Relaxed structures: Im-3m V(100) on Fd-3m Ge(100)

9 cells of V(100) on 5 of Ge(100), with [010] along [01-3]; the film is strained by +0.1% and +0.1% in the plane and −0.1% along its normal. The learned potential PET-MAD placed the film on the substrate, for up to three pairs of terminations. DFT then relaxed up to 6 Å on each side of the interface, with the rest of the substrate held and the rest of the film rigid, and the same atoms of each slab alone.

The interface (Ge80H10V72), relaxed in r2SCAN+rVV10:
162
Lattice="4.0008 8.0016 0 -8.0016 4.0008 0 0 0 48" pbc="T T F"
H -2.807 2.016 7.327
H -1.188 2.007 7.332
H -6.807 6.016 7.327
H -5.189 6.008 7.332
H -2.807 6.016 7.327
H -1.188 6.008 7.332
H 1.194 6.016 7.327
H 2.812 6.008 7.332
H -2.807 10.017 7.327
H -1.188 10.009 7.332
Ge -3.996 2.009 8.271
Ge 0.005 2.009 8.271
Ge -3.996 6.01 8.271
Ge 0.005 6.01 8.271
Ge -3.996 10.011 8.271
Ge 0.003 0.008 9.648
Ge -3.997 4.009 9.648
Ge 0.003 4.009 9.648
Ge -3.997 8.01 9.648
Ge 0.003 8.01 9.648
Ge -5.998 4.005 11.057
Ge -1.997 4.005 11.057
Ge 2.004 4.005 11.057
Ge -1.997 8.006 11.057
Ge 2.004 8.006 11.057
Ge -1.999 2.005 12.478
Ge -6 6.005 12.478
Ge -1.999 6.005 12.478
Ge 2.001 6.005 12.478
Ge -2 10.006 12.478
Ge -4.001 2 13.895
Ge 0 2 13.895
Ge -4.001 6.001 13.895
Ge 0 6.001 13.895
Ge -4.001 10.002 13.895
Ge 0 0 15.31
Ge -4.001 4.001 15.31
Ge 0 4.001 15.31
Ge -4.001 8.002 15.31
Ge 0 8.002 15.31
Ge -6.001 4.001 16.724
Ge -2 4.001 16.724
Ge 2 4.001 16.724
Ge -2 8.002 16.724
Ge 2 8.002 16.724
Ge -2 2 18.139
Ge -6.001 6.001 18.139
Ge -2 6.001 18.139
Ge 2 6.001 18.139
Ge -2 10.002 18.139
Ge -4.001 2 19.553
Ge 0 2 19.553
Ge -4.001 6.001 19.553
Ge 0 6.001 19.553
Ge -4.001 10.002 19.553
Ge 0 0 20.968
Ge -4.001 4.001 20.968
Ge 0 4.001 20.968
Ge -4.001 8.002 20.968
Ge 0 8.002 20.968
Ge -6.001 4.001 22.382
Ge -2 4.001 22.382
Ge 2 4.001 22.382
Ge -2 8.002 22.382
Ge 2 8.002 22.382
Ge -2 2 23.797
Ge -6.001 6.001 23.797
Ge -2 6.001 23.797
Ge 2 6.001 23.797
Ge -2 10.002 23.797
Ge -0.025 2.014 25.136
Ge -3.984 6.06 25.218
Ge -3.998 10.022 25.198
Ge -0.001 5.984 25.275
Ge 0.019 9.918 25.283
Ge 3.65 8.064 26.532
Ge 0.144 3.904 26.63
Ge -3.892 4.022 26.587
Ge -3.674 8.066 26.655
Ge 0.091 7.925 26.848
Ge -6.151 4.194 27.517
Ge -5.748 8.148 27.906
Ge -1.898 7.499 28.438
Ge 2.076 8.213 28.638
Ge -0.646 3.345 28.94
Ge -3.065 4.403 28.914
Ge -5.819 5.943 29.136
Ge 0.92 5.902 29.218
Ge -3.11 10.737 29.223
Ge -0.603 9.628 29.29
V 0.014 1.133 30.32
V -2.487 2.317 30.331
V -5.121 3.78 30.426
V -1.222 5.42 30.377
V -3.65 6.483 30.38
V 1.485 3.828 30.538
V 2.947 6.404 30.597
V -2.532 8.808 30.678
V 0.185 7.761 30.778
V -0.523 3.139 31.776
V -3.165 4.435 31.81
V -5.846 5.776 31.801
V 2.241 8.462 31.924
V -3.136 11.114 31.921
V 0.896 5.787 31.975
V -4.477 8.409 32.003
V -0.474 9.771 31.985
V -1.802 7.045 32.125
V 0.193 1.141 33.311
V -2.454 2.487 33.338
V -5.167 3.782 33.319
V 1.492 3.752 33.344
V -1.168 5.044 33.403
V -3.875 6.385 33.389
V 2.907 6.461 33.439
V 0.262 7.797 33.489
V -2.49 9.143 33.482
V -5.822 5.783 34.837
V -0.492 3.117 34.857
V -3.172 4.451 34.867
V 0.856 5.777 34.946
V 2.211 8.474 34.92
V -0.465 9.802 34.938
V -3.154 11.132 34.91
V -1.832 7.099 34.996
V -4.499 8.435 34.958
V 0.177 1.123 36.364
V -2.491 2.456 36.364
V -5.158 3.79 36.364
V 1.51 3.79 36.364
V -1.157 5.124 36.364
V -3.824 6.457 36.364
V 2.844 6.457 36.364
V 0.177 7.791 36.364
V -2.491 9.124 36.364
V -0.491 3.121 37.888
V -3.158 4.455 37.888
V -5.825 5.788 37.888
V 0.843 5.788 37.888
V -1.824 7.122 37.888
V -4.491 8.456 37.888
V 2.177 8.456 37.888
V -0.491 9.789 37.888
V -3.158 11.123 37.888
V 0.176 1.117 39.385
V -2.491 2.45 39.385
V -5.159 3.784 39.385
V 1.51 3.784 39.385
V -1.158 5.118 39.385
V -3.825 6.451 39.385
V 2.843 6.451 39.385
V 0.176 7.785 39.385
V -2.491 9.118 39.385
V -0.492 3.113 40.718
V -3.16 4.446 40.718
V -5.827 5.78 40.718
V 0.841 5.78 40.718
V -1.826 7.114 40.718
V -4.493 8.447 40.718
V 2.175 8.447 40.718
V -0.492 9.781 40.718
V -3.16 11.114 40.718

The strained slab of Im-3m V(100) alone (V72), relaxed in r2SCAN+rVV10:
72
Lattice="4.0008 8.0016 0 -8.0016 4.0008 0 0 0 24" pbc="T T F"
V 0.047 1.032 6.953
V -2.621 2.365 6.953
V -5.288 3.699 6.953
V 1.38 3.699 6.953
V -1.287 5.033 6.953
V -3.954 6.366 6.953
V 2.714 6.366 6.953
V 0.047 7.7 6.953
V -2.621 9.033 6.953
V -0.62 3.034 8.253
V -3.287 4.368 8.253
V -5.954 5.702 8.253
V 0.714 5.702 8.253
V -1.953 7.035 8.253
V -4.62 8.369 8.253
V 2.048 8.369 8.253
V -0.62 9.702 8.253
V -3.287 11.036 8.253
V 0.048 1.035 9.746
V -2.62 2.369 9.746
V -5.287 3.703 9.746
V 1.381 3.703 9.746
V -1.286 5.036 9.746
V -3.953 6.37 9.746
V 2.715 6.37 9.746
V 0.048 7.703 9.746
V -2.62 9.037 9.746
V -0.619 3.037 11.28
V -3.286 4.371 11.28
V -5.953 5.705 11.28
V 0.715 5.704 11.28
V -1.952 7.038 11.28
V -4.619 8.372 11.28
V 2.049 8.372 11.28
V -0.619 9.705 11.28
V -3.286 11.039 11.28
V 0.049 1.037 12.72
V -2.619 2.371 12.72
V -5.286 3.705 12.72
V 1.382 3.705 12.72
V -1.285 5.038 12.72
V -3.952 6.372 12.72
V 2.716 6.372 12.72
V 0.049 7.705 12.72
V -2.619 9.039 12.72
V -0.619 3.036 14.243
V -3.286 4.37 14.243
V -5.953 5.703 14.243
V 0.715 5.703 14.243
V -1.952 7.037 14.243
V -4.619 8.37 14.243
V 2.049 8.37 14.243
V -0.619 9.704 14.243
V -3.286 11.037 14.243
V 0.048 1.032 15.74
V -2.619 2.365 15.74
V -5.286 3.699 15.74
V 1.382 3.699 15.74
V -1.286 5.032 15.74
V -3.953 6.366 15.74
V 2.715 6.366 15.74
V 0.048 7.699 15.74
V -2.619 9.033 15.74
V -0.62 3.027 17.074
V -3.288 4.361 17.074
V -5.955 5.694 17.074
V 0.713 5.694 17.074
V -1.954 7.028 17.074
V -4.621 8.362 17.074
V 2.047 8.362 17.074
V -0.62 9.695 17.074
V -3.288 11.029 17.074
